Relaxed structures: I4/mmm Li2CN2(101) on Fd-3m Ge(110)

4 cells of Li2CN2(101) on 3 of Ge(110), with [010] along [1-1-2]; the film is strained by +3.7% and −4.7% in the plane and −0.2% along its normal. The learned potential PET-MAD placed the film on the substrate, for up to three pairs of terminations. DFT then relaxed up to 6 Å on each side of the interface, with the rest of the substrate held and the rest of the film rigid, and the same atoms of each slab alone.

The interface (24 C, 66 Ge, 6 H, 48 Li and 48 N atoms), relaxed in r2SCAN+rVV10:
192
Lattice="4.0008 5.658 0 -8.0016 5.658 0 0 0 56" pbc="T T F"
H 0.011 1.942 7.185
H -6 5.136 7.181
H -1.999 5.136 7.181
H 2.002 5.136 7.181
H -3.99 7.6 7.185
H 0.011 7.6 7.185
Ge -3.997 2.852 8.427
Ge 0.004 2.852 8.427
Ge -1.997 4.229 8.427
Ge 2.004 4.229 8.427
Ge -3.997 8.509 8.427
Ge -1.997 9.887 8.427
Ge 0.004 1.418 10.398
Ge -5.998 5.659 10.398
Ge -1.997 5.659 10.398
Ge 2.004 5.659 10.398
Ge -3.997 7.076 10.398
Ge 0.004 7.076 10.398
Ge -3.999 2.829 12.401
Ge 0.002 2.829 12.401
Ge -5.999 4.246 12.4
Ge -1.998 4.246 12.4
Ge 2.003 4.246 12.4
Ge -3.999 8.487 12.401
Ge 0 1.415 14.401
Ge -6.001 5.658 14.401
Ge -2 5.658 14.401
Ge 2 5.658 14.401
Ge -4.001 7.072 14.401
Ge 0 7.072 14.401
Ge -4.001 2.829 16.402
Ge 0 2.829 16.402
Ge -6.001 4.244 16.402
Ge -2 4.244 16.402
Ge 2 4.244 16.402
Ge -4.001 8.487 16.402
Ge 0 1.415 18.402
Ge -6.001 5.658 18.402
Ge -2 5.658 18.402
Ge 2 5.658 18.402
Ge -4.001 7.072 18.402
Ge 0 7.072 18.402
Ge -4.001 2.829 20.402
Ge 0 2.829 20.402
Ge -6.001 4.244 20.402
Ge -2 4.244 20.402
Ge 2 4.244 20.402
Ge -4.001 8.487 20.402
Ge 0 1.415 22.403
Ge -6.001 5.658 22.403
Ge -2 5.658 22.403
Ge 2 5.658 22.403
Ge -4.001 7.072 22.403
Ge 0 7.072 22.403
Ge 0.002 2.831 24.442
Ge -2.017 4.226 24.379
Ge 2.011 4.259 24.424
Ge -4.012 8.476 24.407
Ge -0.017 8.486 24.373
Ge -2.016 9.904 24.407
Ge -0.073 7.048 26.323
Ge -2.01 5.548 26.415
Ge -5.999 5.699 26.436
Ge 1.994 5.742 26.39
Ge -3.949 7.055 26.389
Ge 0.005 1.471 26.514
Ge -2.011 9.444 27.928
Ge 2.082 4.246 28.33
Ge -0.102 3.099 28.435
Ge 0.006 8.226 28.482
Ge -2.229 4.435 28.609
Ge -4.059 8.268 28.573
Li -0.126 5.633 29.932
N 2.004 5.307 30.056
Li -1.975 1.777 30.16
N -0.055 2.348 30.294
Li -4.308 5.971 30.528
Li -2.048 8.412 30.48
C 0.933 1.897 30.908
C 2.813 4.887 30.928
N -4.866 4.162 31.317
C -3.909 3.441 31.549
N -2.889 6.972 31.543
N -6.154 7.124 31.578
C -1.896 6.286 31.678
N -2.945 2.695 31.767
N -0.873 5.598 31.808
N -4.42 10.167 31.776
Li -1.175 3.635 32.023
Li -6.402 5.118 32.103
Li -4.385 8.066 32.136
Li 0.767 6.484 32.355
Li -3.085 2.88 33.839
Li -6.111 7.102 33.764
Li -4.158 9.97 33.811
Li -1.093 5.659 33.869
N -6.362 5.145 34.195
N -4.357 8 34.224
N -1.327 3.722 34.269
N 0.665 6.576 34.349
C -5.42 4.486 34.63
C -3.42 7.326 34.648
C -0.386 3.051 34.676
C 1.607 5.899 34.744
N 0.563 2.376 35.071
N -4.478 3.828 35.067
N 2.555 5.218 35.12
N -2.484 6.653 35.074
Li -2.682 4.684 35.505
Li -7.683 6.099 35.505
Li -0.682 7.514 35.505
Li -5.683 8.928 35.505
Li 0.638 2.311 37.15
Li -4.363 3.725 37.15
Li 2.639 5.14 37.15
Li -2.362 6.554 37.15
N -2.579 4.529 37.553
N -7.58 5.944 37.553
N -0.578 7.358 37.553
N -5.579 8.773 37.553
C -1.612 3.916 38.002
C -6.613 5.331 38.002
C 0.389 6.745 38.002
C -4.612 8.16 38.002
N -0.645 3.303 38.452
N -5.646 4.717 38.452
N 1.356 6.132 38.452
N -3.645 7.546 38.452
Li -0.865 1.278 38.855
Li 1.136 4.107 38.855
Li -3.865 5.521 38.855
Li -1.865 8.35 38.855
Li -0.545 3.148 40.5
Li -5.546 4.562 40.5
Li 1.456 5.977 40.5
Li -3.546 7.391 40.5
N -0.761 1.122 40.904
N 1.239 3.951 40.904
N -3.762 5.366 40.904
N -1.761 8.195 40.904
C 0.206 0.509 41.353
C 2.206 3.338 41.353
C -2.795 4.753 41.353
C -0.794 7.582 41.353
N -1.828 4.139 41.803
N -6.829 5.554 41.803
N 0.173 6.968 41.803
N -4.829 8.383 41.803
Li -2.048 2.114 42.205
Li -0.047 4.943 42.205
Li -5.048 6.358 42.205
Li -3.048 9.187 42.205
Li -1.728 3.984 43.851
Li -6.729 5.399 43.851
Li 0.272 6.813 43.851
Li -4.729 8.228 43.851
N -1.944 1.959 44.255
N 0.056 4.788 44.255
N -4.945 6.202 44.255
N -2.944 9.031 44.255
C -0.996 1.307 44.677
C 1.005 4.136 44.677
C -3.997 5.551 44.677
C -1.996 8.38 44.677
N -0.051 0.652 45.102
N 1.949 3.481 45.102
N -3.052 4.895 45.102
N -1.052 7.724 45.102
Li -3.261 2.923 45.559
Li -1.261 5.752 45.559
Li -6.262 7.167 45.559
Li -4.262 9.996 45.559
Li -0.019 0.632 47.166
Li 1.981 3.461 47.166
Li -3.02 4.875 47.166
Li -1.019 7.705 47.166
N -3.264 2.927 47.643
N -1.264 5.756 47.643
N -6.265 7.171 47.643
N -4.265 10 47.643
C -2.308 2.253 48.025
C -0.307 5.082 48.025
C -5.308 6.497 48.025
C -3.308 9.325 48.025
N -1.355 1.58 48.386
N 0.646 4.409 48.386
N -4.355 5.823 48.386
N -2.355 8.652 48.386
Li 0.335 2.508 48.769
Li -4.666 3.923 48.769
Li 2.335 5.337 48.769
Li -2.666 6.752 48.769

The strained slab of I4/mmm Li2CN2(101) alone (24 C, 48 Li and 48 N atoms), relaxed in r2SCAN+rVV10:
120
Lattice="4.0008 5.658 0 -8.0016 5.658 0 0 0 32" pbc="T T F"
Li -1.728 1.878 6.944
Li 0.272 4.707 6.944
Li -4.729 6.121 6.944
Li -2.728 8.95 6.944
N -0.054 2.816 7.324
N -5.055 4.23 7.323
N 1.946 5.645 7.324
N -3.055 7.059 7.323
C 0.904 2.138 7.668
C -4.097 3.552 7.668
C 2.905 4.967 7.668
C -2.096 6.381 7.668
N -3.135 2.872 8.029
N -1.135 5.701 8.029
N -6.136 7.116 8.029
N -4.136 9.945 8.029
Li -1.392 3.761 8.522
Li -6.393 5.175 8.522
Li 0.609 6.59 8.522
Li -4.392 8.004 8.522
Li -3.156 2.885 10.124
Li -1.155 5.714 10.124
Li -6.156 7.129 10.124
Li -4.156 9.958 10.124
N -1.377 3.75 10.577
N -6.378 5.164 10.577
N 0.624 6.579 10.577
N -4.377 7.993 10.577
C -0.435 3.079 10.991
C -5.436 4.494 10.991
C 1.565 5.908 10.991
C -3.436 7.322 10.991
N 0.509 2.407 11.399
N -4.492 3.822 11.4
N 2.509 5.236 11.4
N -2.492 6.651 11.399
Li 0.296 0.446 11.824
Li 2.296 3.275 11.824
Li -2.705 4.689 11.824
Li -0.705 7.518 11.824
Li 0.615 2.316 13.469
Li -4.386 3.73 13.469
Li 2.616 5.145 13.469
Li -2.385 6.559 13.469
N -2.601 4.534 13.873
N -7.602 5.948 13.873
N -0.601 7.363 13.873
N -5.602 8.777 13.873
C -1.635 3.921 14.322
C -6.636 5.336 14.322
C 0.366 6.75 14.322
C -4.635 8.165 14.322
N -0.668 3.308 14.772
N -5.669 4.722 14.772
N 1.333 6.137 14.772
N -3.668 7.551 14.772
Li -0.888 1.282 15.174
Li 1.113 4.111 15.174
Li -3.888 5.526 15.174
Li -1.888 8.355 15.174
Li -0.568 3.152 16.82
Li -5.569 4.567 16.82
Li 1.433 5.981 16.82
Li -3.568 7.396 16.82
N -0.784 1.127 17.223
N 1.217 3.956 17.223
N -3.784 5.37 17.223
N -1.784 8.199 17.223
C 0.183 0.514 17.672
C 2.183 3.343 17.672
C -2.818 4.758 17.672
C -0.817 7.587 17.672
N -1.851 4.144 18.122
N -6.852 5.559 18.122
N 0.15 6.973 18.122
N -4.851 8.388 18.122
Li -2.071 2.119 18.525
Li -0.07 4.948 18.525
Li -5.071 6.362 18.525
Li -3.071 9.191 18.525
Li -1.751 3.989 20.17
Li -6.752 5.404 20.17
Li 0.249 6.818 20.17
Li -4.752 8.232 20.17
N -1.967 1.964 20.574
N 0.033 4.793 20.574
N -4.968 6.207 20.574
N -2.967 9.036 20.574
C -1.019 1.312 20.997
C 0.982 4.141 20.997
C -4.019 5.556 20.997
C -2.019 8.385 20.997
N -0.074 0.657 21.421
N 1.926 3.486 21.421
N -3.075 4.9 21.421
N -1.074 7.729 21.421
Li -3.284 2.928 21.878
Li -1.284 5.757 21.878
Li -6.285 7.172 21.878
Li -4.285 10.001 21.878
Li -0.042 0.637 23.486
Li 1.959 3.466 23.486
Li -3.042 4.88 23.486
Li -1.042 7.709 23.486
N -3.287 2.932 23.963
N -1.287 5.761 23.963
N -6.288 7.175 23.963
N -4.287 10.005 23.963
C -2.33 2.258 24.344
C -0.33 5.087 24.344
C -5.331 6.501 24.344
C -3.331 9.33 24.344
N -1.378 1.585 24.706
N 0.623 4.414 24.706
N -4.378 5.828 24.706
N -2.378 8.657 24.706
Li 0.312 2.513 25.088
Li -4.689 3.928 25.088
Li 2.312 5.342 25.088
Li -2.689 6.756 25.088
